Relaxed structures from a DFT study of Te at the Σ5 (210)[001] symmetric tilt grain boundary in fcc Ag

They can include metastable forms and reference structures, such as a clean host or a free molecule. Learned potentials proposed many of the starting structures, and made any amorphous part.

A slab (Ag115Te), relaxed in r2SCAN with the first 14 atoms held:
116
Lattice="8.2101 0 0 0 9.1792 0 0 0 39.11" pbc="T T F"
Ag 3.078 1.824 18.269
Ag 1.123 6.32 18.259
Ag 5.03 6.319 18.262
Ag 7.179 1.344 18.791
Ag 3.076 8.377 19.001
Ag 0.474 3.728 19.126
Ag 5.678 3.731 19.127
Ag 0.474 8.318 19.984
Ag 5.678 8.321 19.983
Ag 3.076 3.787 20.109
Ag 7.179 5.934 20.319
Ag 5.03 1.729 20.848
Ag 3.078 6.414 20.842
Ag 1.123 1.731 20.851
Te 7.106 3.6 5.419
Ag 3.039 0.879 6.43
Ag 7.176 0.938 6.392
Ag 5.162 5.541 6.428
Ag 1.069 2.799 7.166
Ag 5.023 2.757 7.175
Ag 3.122 7.34 7.256
Ag 7.167 7.431 7.259
Ag 5.125 0.013 8.118
Ag 3.041 4.63 8.101
Ag 7.27 4.651 8.117
Ag 1.018 9.17 8.11
Ag 3.058 1.893 9.03
Ag 1.04 6.456 9.028
Ag 7.183 1.871 9.075
Ag 5.127 6.448 9.074
Ag 5.133 3.691 9.949
Ag 1.034 3.697 9.959
Ag 3.061 8.299 9.997
Ag 7.189 8.3 9.977
Ag 5.111 0.946 10.879
Ag 1.032 0.95 10.901
Ag 3.073 5.53 10.894
Ag 7.188 5.525 10.857
Ag 3.078 2.771 11.815
Ag 7.182 2.779 11.798
Ag 1.011 7.372 11.819
Ag 5.141 7.369 11.801
Ag 7.178 0.037 12.731
Ag 1.029 4.607 12.72
Ag 5.126 4.611 12.712
Ag 3.079 0.036 12.756
Ag 3.078 6.457 13.626
Ag 1.024 1.859 13.68
Ag 5.131 1.856 13.672
Ag 7.182 6.441 13.664
Ag 7.178 3.674 14.523
Ag 3.08 3.665 14.577
Ag 1.012 8.288 14.573
Ag 5.141 8.283 14.562
Ag 3.077 0.947 15.522
Ag 7.179 0.953 15.54
Ag 1.069 5.523 15.455
Ag 5.083 5.526 15.454
Ag 3.077 7.339 16.382
Ag 0.966 2.755 16.479
Ag 5.187 2.752 16.48
Ag 7.181 7.417 16.469
Ag 7.18 4.741 17.114
Ag 0.995 0.012 17.321
Ag 5.154 0.005 17.316
Ag 3.077 4.508 17.345
Ag 0.995 4.597 21.793
Ag 5.153 4.593 21.796
Ag 3.077 9.096 21.766
Ag 7.179 0.149 21.994
Ag 7.181 2.826 22.635
Ag 0.966 7.34 22.629
Ag 5.186 7.339 22.626
Ag 3.075 2.748 22.731
Ag 3.077 5.531 23.592
Ag 7.178 5.541 23.571
Ag 1.068 0.931 23.653
Ag 5.081 0.935 23.652
Ag 1.013 3.692 24.543
Ag 3.078 8.255 24.531
Ag 5.137 3.689 24.55
Ag 7.178 8.259 24.584
Ag 7.179 1.852 25.433
Ag 1.025 6.442 25.426
Ag 5.127 6.445 25.435
Ag 3.075 1.863 25.49
Ag 1.027 0.017 26.384
Ag 5.124 0.02 26.382
Ag 3.076 4.612 26.369
Ag 7.178 4.612 26.371
Ag 1.01 2.773 27.311
Ag 5.138 2.773 27.318
Ag 3.07 7.361 27.289
Ag 7.186 7.358 27.308
Ag 3.069 0.942 28.232
Ag 7.187 0.944 28.224
Ag 1.018 5.525 28.202
Ag 5.13 5.517 28.214
Ag 3.063 3.696 29.136
Ag 1.022 8.309 29.141
Ag 5.125 8.302 29.12
Ag 7.196 3.678 29.189
Ag 5.172 1.874 30.044
Ag 7.174 6.442 30.018
Ag 3.084 6.472 30.007
Ag 0.988 1.844 30.119
Ag 3.013 0.019 31.014
Ag 1 4.561 30.999
Ag 5.169 4.58 31.004
Ag 7.207 9.174 30.99
Ag 3.103 2.776 31.824
Ag 1.036 7.336 31.823
Ag 5.109 7.372 31.868
Ag 5.097 0.912 32.605
Ag 3.078 5.524 32.618
Ag 7.183 5.622 32.646

A slab (Ag115Te), relaxed in r2SCAN with the first 14 atoms held:
116
Lattice="8.2101 0 0 0 9.1792 0 0 0 39.11" pbc="T T F"
Ag 3.078 1.824 18.269
Ag 1.123 6.32 18.259
Ag 5.03 6.319 18.262
Ag 7.179 1.344 18.791
Ag 3.076 8.377 19.001
Ag 0.474 3.728 19.126
Ag 5.678 3.731 19.127
Ag 0.474 8.318 19.984
Ag 5.678 8.321 19.983
Ag 3.076 3.787 20.109
Ag 7.179 5.934 20.319
Ag 5.03 1.729 20.848
Ag 3.078 6.414 20.842
Ag 1.123 1.731 20.851
Ag 3.084 0.969 6.457
Ag 7.179 0.965 6.454
Ag 5.132 5.549 6.473
Ag 5.131 2.803 7.217
Ag 1.026 2.749 7.26
Ag 3.095 7.376 7.259
Ag 7.168 7.377 7.254
Ag 5.131 0.024 8.113
Ag 3.027 4.603 8.064
Ag 7.235 4.605 8.069
Ag 1.028 9.162 8.095
Ag 1.024 6.431 8.987
Ag 3.084 1.886 9.083
Ag 7.177 1.885 9.078
Ag 5.135 6.459 9.079
Ag 1.026 3.715 9.957
Ag 5.13 3.709 9.975
Ag 3.063 8.295 9.983
Ag 7.198 8.298 9.979
Ag 1.026 0.942 10.905
Ag 5.128 0.936 10.9
Ag 3.069 5.529 10.867
Ag 7.19 5.528 10.882
Ag 3.074 2.771 11.817
Ag 7.188 2.767 11.804
Ag 1.018 7.361 11.807
Ag 5.138 7.361 11.803
Ag 7.182 0.025 12.75
Ag 1.03 4.604 12.716
Ag 5.124 4.607 12.72
Ag 3.078 0.025 12.753
Ag 3.077 6.447 13.622
Ag 1.025 1.852 13.686
Ag 5.13 1.855 13.677
Ag 7.182 6.44 13.674
Ag 7.181 3.672 14.522
Ag 3.077 3.661 14.576
Ag 1.014 8.278 14.571
Ag 5.139 8.278 14.562
Ag 3.078 0.94 15.523
Ag 7.18 0.952 15.544
Ag 1.069 5.518 15.453
Ag 5.085 5.521 15.456
Ag 3.076 7.336 16.38
Ag 0.966 2.75 16.481
Ag 5.186 2.751 16.483
Ag 7.179 7.415 16.479
Ag 7.18 4.738 17.116
Ag 0.993 0.006 17.32
Ag 5.154 0.003 17.315
Ag 3.075 4.507 17.342
Ag 0.994 4.599 21.794
Ag 5.153 4.598 21.797
Ag 3.076 9.097 21.769
Ag 7.179 0.15 21.995
Ag 7.18 2.828 22.627
Ag 0.959 7.341 22.629
Ag 5.191 7.338 22.625
Ag 3.074 2.751 22.729
Ag 3.076 5.536 23.59
Ag 7.181 5.54 23.579
Ag 1.068 0.934 23.654
Ag 5.082 0.937 23.658
Ag 1.014 3.693 24.546
Ag 5.139 3.69 24.542
Ag 3.079 8.255 24.532
Ag 7.176 8.268 24.588
Ag 7.184 1.851 25.438
Ag 1.029 6.445 25.433
Ag 5.126 6.444 25.436
Ag 3.073 1.863 25.493
Ag 1.031 0.013 26.386
Ag 5.112 0.02 26.394
Ag 3.076 4.611 26.362
Ag 7.18 4.61 26.375
Ag 1.006 2.77 27.323
Ag 5.143 2.775 27.307
Ag 3.077 7.357 27.297
Ag 7.184 7.357 27.296
Ag 7.19 0.93 28.226
Ag 3.049 0.951 28.247
Ag 1.018 5.528 28.207
Ag 5.136 5.522 28.221
Ag 3.068 3.701 29.127
Ag 1.036 8.309 29.142
Ag 5.128 8.311 29.13
Ag 7.191 3.707 29.157
Ag 5.134 1.877 30.01
Ag 3.096 6.459 30.022
Ag 7.177 6.493 30.023
Ag 0.992 1.852 30.138
Ag 3.037 0.03 31.03
Ag 1.05 4.613 30.993
Ag 5.159 4.589 31.019
Ag 7.23 9.171 31.038
Ag 3.084 2.793 31.849
Ag 1.049 7.363 31.842
Ag 5.112 7.407 31.88
Te 7.304 2.788 32.366
Ag 5.101 0.958 32.628
Ag 3.1 5.563 32.654
Ag 7.182 5.67 32.681
